Relaxed structures: ReTc on amorphous SiO2

The learned potential PET-MAD made the oxide and the electrode by melting and quenching. DFT then relaxed the atoms toward forces of 0.1 eV/Å.

A periodic stack of oxide and electrode (O68Re42Si34Tc42), relaxed in r2SCAN:
186
Lattice="10.5 0 0 0 10.5 0 0 0 26.2388" pbc="T T T"
Si 5.227 1.43 0.043
O 1.544 3.469 0.243
Si 1.993 7.624 0.214
O 3.825 2.182 0.272
O 6.188 8.066 0.335
O 1.591 6.071 0.501
Si 4.763 8.858 0.506
O 8.617 9.238 0.478
O 8.133 3.556 0.616
O 6.283 1.709 1.234
Si 2.646 2.779 1.176
Si 7.539 8.289 1.218
O 1.546 8.644 1.386
O 8.304 6.909 1.676
Si 7.594 2.511 1.766
O 1.903 1.628 2.015
O 8.761 1.434 2.122
O 4.454 9.099 2.075
O 3.246 3.81 2.267
O 7.007 8.892 2.623
O 10.244 9.745 2.846
Si 1.233 9.058 2.936
O 7.114 3.296 3.113
Si 9.45 0.59 3.342
Si 8.443 6.623 3.259
Si 5.531 9.2 3.27
Si 1.685 1.316 3.587
O 1.585 7.686 3.738
O 2.115 10.243 3.683
O 5.705 0.18 3.863
Si 3.28 3.844 3.879
O 9.421 5.415 3.857
O 0.136 1.513 3.989
O 6.997 6.389 3.982
O 9.245 7.729 4.208
O 2.527 5.184 4.349
O 4.793 3.758 4.367
O 5.027 8.199 4.4
O 8.336 0.299 4.451
O 2.515 2.459 4.475
Si 6.348 3.338 4.558
Si 2.042 6.639 4.897
Si 6.827 0.461 5.029
Si 9.709 6.451 5.159
O 6.523 1.99 5.389
O 6.952 4.383 5.612
Si 7.033 5.97 5.571
O 0.679 6.386 5.767
O 3.172 7.229 5.853
Si 4.645 7.94 5.973
O 8.492 6.32 6.237
O 5.741 6.632 6.313
O 6.651 9.99 6.264
Tc 2.309 2.311 6.969
Tc 5.209 9.61 7.616
Tc 3.088 0.246 8.002
Re 0.458 1.29 8.181
Tc 5.302 6.898 8.426
Re 8.818 10.337 8.43
Tc 1.366 3.783 8.905
Re 4.026 2.671 9.003
Tc 8.962 2.723 8.994
Re 1.085 6.597 9.24
Re 9.176 7.888 9.238
Tc 3.245 8.077 9.208
Tc 9.225 5.07 9.279
Tc 3.665 5.249 9.307
Tc 0.912 9.514 9.267
Tc 6.821 1.277 9.429
Tc 6.243 3.993 9.466
Tc 6.619 9.045 9.495
Re 7.148 6.48 9.917
Re 4.487 0.167 10.139
Tc 2.075 1.402 10.1
Tc 9.009 10.364 10.76
Tc 10.46 2.583 10.979
Re 0.527 5.079 11.215
Tc 2.809 3.663 11.269
Re 0.362 7.96 11.309
Re 5.276 2.434 11.353
Re 2.874 6.47 11.359
Re 5.146 7.99 11.394
Re 7.822 2.404 11.55
Re 2.73 9.239 11.455
Tc 5.283 5.178 11.603
Re 8.212 5.136 11.732
Re 8.128 8.105 11.77
Re 6.605 10.336 11.825
Re 0.709 0.3 12.061
Re 3.281 1.125 12.48
Tc 9.738 3.851 13.2
Re 9.013 1.188 13.371
Tc 9.768 6.468 13.377
Re 6.772 6.7 13.408
Re 6.693 3.828 13.482
Re 1.843 5.127 13.457
Re 1.833 7.798 13.54
Re 9.833 9.093 13.509
Re 4.47 9.465 13.53
Re 4.096 3.584 13.612
Re 1.291 2.405 13.718
Re 4.186 6.658 13.699
Re 5.871 1.325 13.797
Re 7.379 9.553 14.288
Re 1.608 10.19 14.491
Re 3.544 1.296 15.079
Re 8.031 4.858 15.349
Re 9.538 2.644 15.471
Tc 0.271 5.082 15.512
Tc 8.518 7.354 15.532
Tc 5.318 5.354 15.59
Tc 5.861 7.842 15.614
Tc 3.386 8.645 15.68
Re 2.595 3.693 15.775
Tc 2.638 6.232 15.848
Re 0.467 7.842 15.788
Re 7.506 1.285 15.881
Re 9.691 10.23 15.883
Re 5.441 2.945 16.162
Re 5.281 10.336 16.213
Re 1.133 1.516 16.333
Tc 7.434 9.436 17.197
Tc 1.587 9.786 17.26
Tc 7.045 6.22 17.437
Tc 7.912 3.529 17.504
Tc 3.619 1.804 17.584
Tc 9.664 6.032 17.563
Tc 0.428 3.674 17.655
Tc 4.508 7.098 17.698
Tc 9.528 1.468 17.843
Tc 3.118 4.745 17.946
Tc 9.644 8.79 17.926
Tc 6.316 1.391 18.039
Tc 1.83 7.285 17.995
Tc 5.617 4.41 18.247
Tc 3.812 9.46 18.25
Tc 1.134 5.415 19.219
O 3.41 0.712 19.431
O 9.633 9.236 20.322
O 7.526 0.639 20.374
Si 4.5 8.718 20.459
O 4.656 4.681 20.588
O 1.207 0.452 20.85
Si 2.676 1.131 20.785
O 2.749 2.767 20.8
O 5.341 7.308 20.826
O 5.369 10.106 20.941
O 5.408 2.296 21.005
Si 8.349 9.945 21.14
Si 6.194 0.938 21.322
Si 4.179 3.298 21.363
Si 0.17 9.924 21.478
Si 5.036 5.941 21.598
O 3.427 8.749 21.747
O 7.383 8.885 21.886
O 9.399 0.193 22.166
O 3.42 0.79 22.212
O 6.258 5.311 22.517
O 3.721 6.076 22.576
O 0.713 8.873 22.574
O 6.92 1.171 22.78
O 3.942 3.558 22.945
Si 3.708 9.841 22.914
Si 6.628 8.793 23.353
O 5.235 9.66 23.494
Si 3.604 4.938 23.748
O 6.126 7.366 23.845
Si 6.254 5.79 24.099
Si 1.089 9.164 24.138
O 2.583 9.807 24.101
Si 7.299 1.827 24.22
O 8.179 3.19 24.179
O 7.886 9.107 24.288
O 2.143 4.948 24.427
O 4.863 5.218 24.761
O 10.392 10.023 24.834
O 5.861 2.049 24.93
O 7.528 5.465 25.036
O 1.2 7.846 25.049
O 8.198 0.918 25.22
Si 8.829 9.943 25.271
Si 8.522 4.22 25.411
O 10.074 4.744 25.392
Si 1.17 4.843 25.742
O 4.936 10.343 26.117
O 3.576 7.921 26.168

A periodic stack of oxide and electrode (O68Re42Si34Tc42), relaxed in r2SCAN:
186
Lattice="10.5 0 0 0 10.5 0 0 0 27.059" pbc="T T T"
O 1.5 6.286 0
O 3.714 0.526 0.244
O 2.708 3.999 0.733
O 10.068 7.945 1.069
O 5.276 9.067 1.069
Si 0.574 6.689 1.286
Si 6.616 8.212 1.266
O 7.85 9.245 1.408
O 10.237 5.309 1.508
Si 4.222 10.198 1.509
O 10.089 0.013 1.844
O 1.692 1.773 1.962
Si 9.343 9.084 1.988
O 2.929 9.395 2.069
Si 2.445 3.228 2.154
O 9.827 2.694 2.443
O 4.942 0.75 2.495
Si 0.23 1.323 2.546
O 1.459 7.199 2.562
O 6.467 7.296 2.613
Si 10.335 4.23 2.72
O 3.804 3.024 2.983
O 1.424 4.114 3.058
Si 2.642 8.169 3.087
O 3.926 7.196 3.22
O 9.197 8.615 3.541
Si 4.56 1.765 3.69
Si 5.378 7.612 3.795
O 9.499 4.93 3.859
O 0.385 0.835 4.095
O 5.413 9.197 4.247
O 5.868 2.337 4.461
O 2.33 8.938 4.497
O 3.518 0.964 4.658
O 7.228 4.657 5.044
Si 8.861 8.429 5.114
Si 8.743 5.225 5.234
O 5.625 7.123 5.337
Si 2.963 10.142 5.403
O 8.919 6.84 5.478
Si 0.141 0.434 5.632
Si 6.402 3.37 5.617
O 7.485 9.056 5.717
Si 5.736 8.737 5.889
O 9.949 9.441 5.863
O 1.647 0.179 6.298
O 9.851 1.63 6.328
O 5.106 3.862 6.436
O 9.474 4.309 6.356
O 4.123 9.516 6.365
O 7.475 2.583 6.614
Si 9.094 2.872 7.145
Tc 7.027 9.184 7.912
Tc 5.063 3.739 8.338
Tc 9.604 8.998 8.282
Tc 1.029 7.508 8.352
Tc 4.721 10.1 8.356
Tc 0.913 5.108 8.62
Tc 1.214 10.468 8.574
Tc 6.854 2.222 8.888
Tc 7.006 7.047 8.866
Tc 1.243 2.156 9.41
Tc 9.46 3.535 9.446
Re 2.899 9.045 9.476
Tc 9.32 0.66 9.742
Re 3.914 1.298 9.826
Re 3.103 3.874 9.776
Re 5.032 5.728 9.896
Re 9.358 6.337 9.853
Tc 7.239 4.595 10.137
Re 2.68 6.555 10.092
Re 6.478 0.246 10.405
Re 8.052 8.735 10.371
Tc 0.289 8.711 10.571
Re 5.195 8.415 10.748
Re 0.982 4.527 11.015
Re 7.889 2.409 11.179
Re 5.143 3.058 11.301
Tc 1.82 0.284 11.356
Re 10.436 2.24 11.619
Tc 6.668 6.644 11.819
Re 2.942 8.392 12.021
Re 9.121 0.041 12.21
Re 4.431 0.17 12.163
Re 9.06 5.022 12.181
Tc 2.469 2.627 12.287
Tc 3.801 5.217 12.251
Tc 1.134 6.533 12.339
Re 9.174 7.578 12.339
Re 6.958 9.274 12.887
Re 6.472 1.466 13.003
Tc 6.733 4.248 12.96
Re 0.698 9.131 13.163
Re 0.477 3.975 13.675
Re 8.782 2.574 13.814
Tc 4.897 8.056 13.788
Re 4.352 2.819 13.952
Re 0.359 1.048 14.085
Re 2.804 0.254 14.227
Tc 7.513 6.788 14.294
Tc 5.146 5.455 14.446
Re 2.427 7.683 14.492
Re 10.475 6.464 14.573
Re 9.049 8.929 14.649
Re 2.625 5.147 14.674
Re 5.356 0.137 14.878
Tc 7.93 0.558 15.05
Re 2.035 2.678 15.322
Re 8.658 4.614 15.312
Tc 6.449 3.05 15.396
Re 6.521 8.558 15.921
Re 0.777 9.232 15.885
Tc 3.57 9.245 16.229
Re 0.393 4.486 16.506
Tc 4.167 6.825 16.452
Tc 6.62 5.694 16.604
Re 9.137 7.155 16.635
Tc 0.182 1.312 16.656
Re 4.027 1.551 16.659
Tc 4.146 4.154 16.747
Re 8.577 2.479 16.859
Re 1.415 6.761 16.95
Tc 6.509 0.692 17.284
Tc 8.903 9.808 17.294
Tc 2.024 2.788 17.834
Re 6.267 3.198 17.826
Re 2.081 10.488 17.904
Tc 8.349 4.587 18.111
Tc 5.37 8.675 18.178
Tc 2.724 5.214 18.443
Tc 0.343 8.607 18.365
Tc 7.522 7.296 18.507
Tc 2.926 8.132 18.611
Tc 5.123 6.239 18.692
Tc 4.316 0.359 18.863
Tc 7.339 9.75 19.12
O 0.451 3.207 19.899
O 3.923 5.57 20.274
O 8.655 4.627 20.38
Si 7.649 6.06 20.57
Si 10.139 4.269 20.928
O 4.704 0.888 20.963
O 0.248 8.342 21.146
O 0.303 0.607 21.188
Si 0.72 2.166 21.188
O 2.307 2.314 21.42
O 0.362 5.658 21.403
O 4.746 3.457 21.532
Si 4.8 5.085 21.548
O 6.353 5.524 21.45
Si 3.857 2.171 21.709
O 8.556 6.836 21.734
Si 10.138 7.016 21.946
Si 0.294 9.73 22.043
O 10.282 3.145 22.132
Si 4.938 0.193 22.482
O 4.208 9.27 22.601
O 9.399 9.643 22.91
O 4.199 5.519 22.987
O 1.612 9.633 22.986
O 4.025 1.404 23.136
O 6.384 0.247 23.191
O 10.339 7.363 23.549
Si 2.969 9.072 23.669
O 2.918 7.518 24.069
Si 9.373 8.548 24.162
O 0.148 1.553 24.282
Si 3.983 6.321 24.37
O 8.01 7.785 24.576
Si 6.549 0.386 24.839
O 5.419 6.962 24.812
O 3.341 9.931 24.975
O 8.044 0.949 25.171
Si 9.659 0.702 25.336
O 5.3 1.264 25.402
Si 6.628 7.837 25.44
O 9.865 9.565 25.359
O 2.562 1.879 25.489
Si 0.996 2.277 25.541
O 3.338 5.331 25.495
O 6.29 9.42 25.458
Si 3.748 0.805 25.736
O 1.057 3.894 25.765
Si 2.151 4.879 26.525
O 10.442 1.486 26.583
O 6.838 7.34 26.971

A periodic stack of oxide and electrode (O68Re42Si34Tc42), relaxed in r2SCAN:
186
Lattice="10.5 0 0 0 10.5 0 0 0 27.3617" pbc="T T T"
Si 2.566 5.235 0.1
O 0.2 1.822 0.471
O 0.99 5.285 0.534
Si 1.088 9.32 0.55
Si 10.436 6.52 0.633
O 0.757 7.842 1.051
Si 3.707 2.8 1.25
O 3.426 4.411 1.219
O 5.914 8.515 1.185
O 9.31 6.388 1.778
O 1.231 10.316 1.819
Si 0.953 1.417 1.858
O 2.394 2.128 1.922
O 5.014 2.306 2.057
O 6.8 0.275 2.317
Si 6.5 9.166 2.537
O 7.894 8.393 2.94
Si 6.094 1.581 3.012
O 0.009 1.788 3.129
Si 8.951 7.171 3.147
O 7.042 2.777 3.598
O 5.291 9.018 3.637
O 10.353 7.623 3.898
O 8.333 6 4.072
O 5.491 0.95 4.376
Si 10.185 2.337 4.619
O 10.155 3.97 4.576
O 3.112 0.055 4.659
O 3.393 2.728 4.677
Si 4.706 10.078 4.735
O 4.442 5.257 4.894
O 1.9 6.068 4.941
Si 7.331 2.928 5.211
Si 9.114 5.096 5.158
Si 0.653 7.076 5.205
O 8.709 1.915 5.268
Si 2.64 1.456 5.384
O 0.98 1.761 5.519
Si 4.367 3.728 5.542
O 5.811 3.041 5.89
O 7.932 4.287 5.868
Si 3.217 5.789 5.892
O 10.007 6.161 6.035
O 1.102 8.25 6.215
O 5.055 9.574 6.222
O 3.34 4.326 6.731
O 3.221 1.4 6.881
O 3.297 7.051 6.877
Tc 8.71 10.014 7.549
Si 2.159 8.091 7.588
Tc 6.521 8.979 7.577
Tc 9.498 7.801 7.681
Tc 4.48 0.157 8.012
Tc 0.459 1.835 7.961
Tc 3.144 2.378 8.733
Tc 7.1 6.886 8.693
Tc 8.804 2.056 9.052
Re 0.185 10.141 9.138
Re 5.718 2.693 9.216
Tc 6.862 0.371 9.275
Re 2.809 9.593 9.387
Tc 0.614 3.804 9.54
Re 0.862 7.602 9.62
Tc 9.441 5.853 9.807
Re 5.373 8.379 9.876
Tc 8.665 8.621 9.871
Tc 2.771 4.877 10.02
Re 7.468 4.353 10.058
Re 1.65 1.436 10.389
Re 5.239 5.593 10.364
Tc 4.542 0.616 10.615
Re 3.089 7.462 10.836
Re 9.24 0.427 11.075
Re 7.112 2.089 11.337
Re 4.276 3.064 11.278
Re 7.236 6.979 11.341
Re 9.675 3.091 11.421
Re 0.839 5.724 11.711
Re 6.627 9.69 11.667
Tc 1.264 9.575 11.771
Re 9.877 7.816 11.99
Re 1.752 3.386 12.296
Re 8.712 5.228 12.411
Re 3.554 5.423 12.494
Re 6.147 4.488 12.579
Re 3.942 9.385 12.681
Re 2.897 1.144 12.763
Tc 0.276 1.218 12.981
Re 5.288 7.251 12.998
Re 5.57 1.455 13.195
Re 2.052 7.596 13.234
Re 8.155 0.165 13.438
Re 7.9 7.962 13.684
Tc 7.871 2.844 13.834
Tc 3.952 3.331 14.013
Re 10.179 3.755 14.122
Tc 10.306 9.166 14.218
Re 10.121 6.341 14.277
Re 1.989 5.146 14.51
Tc 5.896 9.659 14.452
Tc 2.03 10.135 14.709
Re 7.641 5.326 14.889
Re 1.681 2.362 15.049
Re 4.779 5.627 15.016
Re 9.711 1.13 15.313
Re 4.28 1.121 15.404
Re 3.91 8.186 15.358
Tc 6.995 1.28 15.735
Tc 6.49 7.49 15.749
Re 1.388 7.558 15.819
Re 5.973 3.507 15.963
Re 8.138 9.535 16.079
Re 9.338 7.243 16.513
Tc 8.747 3.427 16.558
Tc 3.281 3.564 16.609
Tc 0.571 4.744 16.656
Tc 3.03 5.977 17.035
Tc 0.249 9.601 17.03
Tc 5.367 9.829 17.041
Tc 2.695 0.759 17.243
Re 0.53 1.944 17.312
Tc 7.06 5.585 17.425
Tc 2.671 8.815 17.599
Tc 8.699 0.943 17.795
Tc 4.945 1.925 17.811
Tc 5.088 7.495 17.916
Tc 7.514 8.249 18.073
Tc 0.809 6.95 18.226
Tc 4.891 4.789 18.303
Tc 7.012 3.208 18.374
Tc 9.23 5.535 18.427
Tc 9.85 3.294 18.887
Tc 3.35 6.87 19.321
O 5.943 1.94 19.748
Si 9.179 0.701 20.157
O 9.897 2.252 20.733
O 10.264 10.082 20.764
Si 6.307 1.182 21.12
O 0.028 7.277 21.109
O 7.864 0.714 21.169
O 5.364 10.354 21.326
O 0.556 4.577 21.407
Si 10.301 8.807 21.745
Si 10.296 3.216 21.965
Si 0.609 6.074 22.073
O 8.82 8.749 22.364
O 6.036 2.114 22.461
O 2.115 6.571 22.472
O 3.709 8.675 22.606
Si 4.994 9.648 22.734
O 1.038 8.926 22.824
O 9.03 3.749 22.859
O 0.761 2.375 22.953
Si 2.353 8.028 23.203
O 6.285 8.789 23.24
O 10.243 5.971 23.451
Si 7.856 8.952 23.618
O 4.653 0.345 23.797
Si 5.399 1.801 23.916
Si 9.451 4.708 24.121
O 8.099 10.394 24.312
O 4.444 3 24.447
Si 0.699 2.413 24.572
O 8.315 7.833 24.661
O 2.499 7.818 24.803
O 10.49 3.82 25.011
O 8.226 5.253 25.019
O 6.45 1.678 25.145
O 10.38 1.189 25.19
O 2.15 2.183 25.177
Si 7.394 0.488 25.65
Si 3.404 3.031 25.68
Si 8.279 6.702 25.773
O 2.863 4.515 26.035
O 4.731 8.253 26.128
Si 3.157 8.025 26.269
O 6.722 9.742 26.401
O 9.672 6.706 26.593
Si 9.965 0.894 26.715
O 7.006 7.039 26.711
O 8.382 1.132 26.755
Si 6.104 8.375 26.951
O 2.436 9.277 27.012
O 10.332 9.849 27.031
O 3.938 2.354 27.061
O 3.025 6.753 27.252

A periodic stack of oxide and electrode (O68Re42Si34Tc42), relaxed in r2SCAN:
186
Lattice="10.5 0 0 0 10.5 0 0 0 26.6188" pbc="T T T"
Si 1.236 2.465 0.05
Si 7.236 4.22 0.232
O 5.973 5.217 0.29
O 3.298 8.875 0.278
O 10.356 2.862 0.811
Si 4.467 5.556 0.754
O 6.887 2.836 0.98
O 8.537 4.814 0.983
O 8.143 9.147 0.959
O 2.432 2.345 1.103
O 0.56 5.327 1.463
Si 9.899 4.204 1.599
O 4.421 6.921 1.612
O 3.923 4.395 1.713
Si 3.332 8.107 1.736
O 1.864 7.525 2.085
O 4.787 1.957 2.18
Si 3.49 2.923 2.167
O 9.718 7.42 2.308
Si 8.938 8.835 2.324
Si 6.298 2.469 2.429
Si 0.61 6.606 2.47
O 10.092 9.948 2.585
O 3.759 9.079 2.928
O 7.275 1.364 3.111
O 9.726 3.916 3.198
O 0.889 1.473 3.526
O 6.223 3.76 3.458
O 7.835 8.985 3.48
O 2.892 3.054 3.666
Si 0.063 0.156 3.945
O 0.685 5.947 3.97
Si 4.285 9.338 4.434
O 4.607 0.431 4.477
Si 10.373 4.639 4.515
Si 7.854 1.309 4.633
Si 1.793 2.313 4.581
O 7.62 6.68 4.649
O 9.281 0.647 4.813
Si 7.217 8.236 4.773
O 5.608 8.462 4.767
O 0.829 9.73 5.008
Si 6.466 3.632 5.066
O 7.867 2.82 5.205
O 0.871 3.528 5.279
O 6.834 0.551 5.617
O 9.3 5.02 5.637
O 3.189 9.163 5.594
O 2.312 1.284 5.693
O 5.254 2.717 5.688
Si 5.307 1.076 5.765
O 6.592 4.909 6.018
Si 7.965 5.924 6.1
O 7.978 8.735 6.122
Si 1.986 10.158 6.189
O 4.793 0.751 7.244
Tc 9.495 9.757 7.198
Tc 0.68 3.616 7.678
Re 8.132 7.547 7.847
Tc 4.756 2.786 8.203
Re 6.421 4.922 8.396
Tc 9.174 4.892 8.431
Tc 5.811 9.933 8.526
Re 1.507 10.112 8.588
Tc 7.838 2.577 8.699
Tc 3.89 5.493 8.722
Re 5.654 7.487 8.739
Re 0.14 7.973 8.655
Tc 10.347 1.633 8.814
Re 1.398 5.716 8.938
Tc 8.294 10.41 8.974
Re 2.474 3.1 9.348
Tc 2.955 8.149 9.268
Re 3.634 0.715 9.504
Tc 6.313 1.361 10.146
Re 9.324 6.591 10.33
Tc 5.052 3.656 10.468
Tc 7.783 4.386 10.486
Re 7.458 8.283 10.474
Tc 10.069 9.628 10.608
Tc 0.203 4.067 10.685
Tc 5.621 6.133 10.776
Re 4.914 9.215 10.824
Re 1.201 1.398 10.96
Re 2.882 5.266 11.021
Tc 9.02 1.952 11.116
Tc 1.143 7.407 11.054
Re 2.345 9.679 11.364
Re 7.63 10.397 11.94
Tc 4.326 1.218 11.982
Tc 2.813 3.112 12.24
Re 3.566 7.319 12.284
Tc 6.577 2.776 12.444
Re 7.651 6.224 12.547
Re 9.427 8.088 12.667
Re 8.982 4.175 12.825
Re 0.549 5.745 12.892
Tc 6.15 8.334 12.871
Tc 10.121 0.152 13.043
Tc 0.527 2.732 13.096
Re 5.204 5.441 13.306
Re 1.535 8.435 13.556
Tc 3.985 9.563 13.573
Tc 2.077 0.649 13.751
Re 6.035 0.647 13.951
Re 8.406 1.768 14.147
Re 2.687 4.946 14.092
Re 4.808 3.043 14.191
Re 7.853 9.24 14.552
Tc 7.332 4.23 14.756
Re 9.099 6.438 14.804
Re 3.821 7.167 14.973
Re 6.548 6.82 15.093
Re 10.442 4.173 15.237
Re 10.252 9.088 15.277
Re 2.263 2.696 15.362
Tc 0.104 1.242 15.522
Re 1.15 6.78 15.486
Re 4.056 0.855 15.663
Tc 5.443 9.137 15.771
Re 2.428 9.271 15.988
Re 4.79 4.859 16.124
Re 6.184 2.457 16.338
Re 7.75 0.393 16.491
Re 8.851 2.887 16.729
Re 2.283 4.972 16.86
Tc 7.493 5.395 16.964
Tc 8.355 8.062 16.958
Tc 9.959 5.57 17.338
Tc 3.925 2.751 17.414
Tc 5.445 7.201 17.413
Tc 1.915 0.83 17.512
Tc 9.886 0.048 17.614
Tc 0.785 3.014 17.6
Re 0.347 8.108 17.581
Tc 3.017 7.394 17.66
Tc 4.301 10.029 17.882
Tc 6.613 9.453 18.196
Tc 1.379 5.965 18.878
Tc 2.043 9.321 18.92
O 4.633 4.038 19.665
O 7.175 3.37 20.704
O 10.024 3.475 20.748
O 2.346 2.486 20.797
Si 3.424 3.747 20.773
O 2.068 4.803 20.846
Si 5.796 4.238 20.893
O 8.81 1.26 21.325
Si 1.077 3.475 21.259
O 6.206 5.772 21.26
O 10.316 9.444 21.334
Si 8.595 2.873 21.369
O 8.352 7.319 21.462
O 4.589 3.767 21.963
Si 9.558 0.153 22.226
Si 9.428 8.298 22.164
Si 7.087 6.678 22.287
O 0.969 3.269 22.85
O 8.44 3.259 22.923
O 8.592 9.521 22.921
O 6.288 7.888 23.029
O 10.323 7.435 23.207
O 10.452 0.812 23.41
O 7.678 5.728 23.45
O 2.077 5.331 23.825
Si 8.418 4.424 24.035
Si 0.964 4.204 24.152
O 9.957 4.751 24.395
Si 5.981 8.691 24.41
O 4.626 9.66 24.43
O 3.011 7.675 24.474
Si 0.079 7.813 24.782
O 0.826 9.253 24.79
Si 0.202 0.23 24.923
Si 2.421 6.306 25.056
O 7.116 9.553 25.114
O 7.611 3.903 25.315
Si 3.944 8.562 25.447
O 1.498 3.566 25.52
O 9.154 7.964 25.515
O 0.956 6.753 25.624
O 5.354 7.693 25.562
O 9.318 0.136 25.742
O 1.185 1.097 25.827
Si 8.415 9.326 26.009
O 3.413 5.672 26.142

A periodic stack of oxide and electrode (O68Re42Si34Tc42), relaxed in r2SCAN:
186
Lattice="10.5 0 0 0 10.5 0 0 0 27.2875" pbc="T T T"
Si 0.826 0.172 0.014
Si 0.811 5.867 0.39
O 5.997 4.289 0.465
O 1.462 1.575 0.623
Si 0.522 2.92 0.741
O 7.446 9.551 0.823
O 4.742 7.727 0.894
O 1.037 4.408 1.073
O 0.981 9.502 1.118
O 0.298 6.953 1.481
O 9.886 2.653 1.878
Si 5.799 4.947 1.923
O 4.247 5.444 2.006
Si 1.056 8.235 2.134
O 6.937 6.125 2.223
Si 4.021 7.052 2.167
O 6.602 0.929 2.329
Si 7.58 10.09 2.313
O 2.548 7.668 2.379
O 9.128 10.434 2.645
Si 9.66 3.323 3.337
O 6.312 4.105 3.255
O 8.95 4.749 3.26
O 7.059 8.98 3.405
O 4.734 9.974 3.411
Si 5.51 0.896 3.514
O 4.845 7.374 3.507
O 0.397 8.76 3.538
Si 7.456 5.309 3.578
O 4.334 1.929 3.937
Si 10.184 10.19 3.859
O 0.872 0.825 4.029
Si 5.56 8.702 4.022
O 0.62 3.44 4.065
O 8.768 2.34 4.29
O 6.481 0.921 4.831
Si 1.038 2.17 4.976
O 7.417 6.021 5.002
O 9.287 10.399 5.229
Si 3.853 1.663 5.486
Si 9.062 1.47 5.638
O 2.472 2.44 5.633
O 5.423 8.617 5.623
O 3.768 0.126 5.951
O 10.48 2.007 6.211
Si 6.384 1.314 6.376
O 5.049 2.305 6.506
O 7.892 1.79 6.746
Si 4.643 9.455 6.832
Tc 7.542 6.296 6.953
O 6.058 10.454 7.154
Tc 2.215 6.894 7.88
Tc 5.502 6.223 8.181
Tc 7.999 4.42 8.377
Tc 9.27 7.278 8.51
Tc 4.331 2.681 8.657
Tc 3.91 8.607 8.976
Tc 0.996 8.713 9.016
Re 2.014 3.176 9.119
Tc 6.19 10.344 9.224
Re 0.538 0.819 9.337
Tc 0.579 5.681 9.272
Re 6.881 7.995 9.312
Tc 8.187 1.705 9.48
Tc 3.285 5.486 9.541
Re 3.176 0.487 9.594
Re 5.993 4.266 9.784
Re 8.954 9.623 9.939
Re 9.97 3.5 10.008
Re 8.257 5.83 10.361
Re 5.555 1.697 10.746
Tc 5.078 6.75 10.759
Re 10.157 7.473 11.149
Re 2.376 7.633 11.065
Re 3.695 3.616 11.266
Tc 5.045 9.311 11.268
Re 1.176 9.89 11.328
Re 1.508 2.306 11.416
Re 9.601 1.271 11.562
Re 7.8 3.292 11.648
Tc 1.167 5.072 11.676
Re 7.324 0.044 11.778
Tc 7.507 7.861 11.818
Tc 3.478 0.836 12.097
Tc 6.27 5.271 12.398
Tc 3.458 5.835 12.62
Re 8.988 5.669 12.818
Tc 10.229 3.364 13.034
Re 9.688 9.437 12.966
Re 5.494 2.7 13.07
Tc 3.079 8.952 13.168
Tc 5.327 7.677 13.401
Re 0.961 6.999 13.461
Tc 0.946 0.836 13.616
Re 5.456 0.244 13.742
Tc 2.89 2.949 13.705
Re 8.229 1.401 13.818
Re 7.407 9.022 14.156
Re 7.562 3.811 14.347
Re 4.87 5.072 14.679
Tc 1.88 4.779 14.816
Re 7.292 6.425 14.813
Tc 3.124 0.691 14.932
Tc 1.338 9.125 15.021
Re 9.867 4.987 15.122
Tc 3.18 7.139 15.119
Re 9.556 7.778 15.058
Tc 0.463 2.44 15.465
Re 5.005 2.599 15.693
Re 4.916 9.212 15.738
Re 9.474 0.066 15.778
Re 6.887 0.563 15.96
Tc 8.649 2.756 16.438
Re 1.05 6.614 16.525
Tc 5.315 6.829 16.665
Tc 2.555 2.668 16.755
Tc 6.525 4.513 16.77
Re 7.438 8.501 16.785
Re 3.322 5.014 16.981
Re 1.783 0.068 17.13
Re 8.85 6.178 17.197
Re 4.275 0.552 17.365
Re 10.308 8.684 17.422
Tc 2.847 8.362 17.489
Re 0.265 4.253 17.584
Tc 10.369 1.397 17.869
Re 6.439 1.932 17.922
Tc 8.229 0.098 18.176
Tc 5.58 9.036 18.331
Tc 8.242 4.064 18.543
Tc 1.956 6.23 18.736
Tc 6.925 6.324 18.816
Tc 4.359 6.808 18.865
Tc 8.512 8.174 19.138
Si 0.237 4.041 20.001
O 6.915 4.724 20.156
O 1.012 5.586 20.535
O 1.079 2.753 20.648
O 9.315 3.998 20.944
Si 7.882 4.644 21.451
O 2.123 0.312 21.669
O 2.106 7.932 21.767
Si 1.224 1.7 21.867
O 8.236 6.153 21.918
Si 1.579 6.358 21.895
O 9.281 8.493 21.855
O 10.22 0.966 21.994
O 2.695 5.295 22.405
Si 1.988 9.411 22.526
Si 9.69 9.994 22.53
O 7.091 3.849 22.625
Si 9.279 7.058 22.737
O 0.263 6.416 22.815
O 1.921 2.696 23.04
O 8.265 10.293 23.203
O 4.46 3.477 23.27
O 0.529 9.463 23.295
Si 2.911 3.989 23.381
Si 6.02 3.222 23.683
O 6.376 1.623 23.805
O 3.025 9.557 23.754
Si 7.663 0.786 24.315
O 8.818 6.976 24.28
O 8.881 1.802 24.7
O 2.623 4.719 24.839
O 2.122 7.494 24.97
O 6.222 3.876 25.14
Si 2.583 9.061 25.237
Si 2.835 6.147 25.599
O 7.391 10.385 25.629
O 4.414 6.49 25.768
Si 8.952 6.624 25.864
O 1.527 10.077 25.952
O 6.357 8.115 26.159
O 3.894 9.059 26.166
Si 9.197 2.027 26.267
O 7.867 5.5 26.312
O 10.351 5.978 26.376
O 10.403 3.063 26.525
Si 7.025 4.125 26.517
O 8.852 8.12 26.504
Si 4.856 7.828 26.586
Si 7.558 9.091 26.595
O 9.771 0.614 26.924
O 7.885 2.775 26.872
O 2.3 6.158 27.127
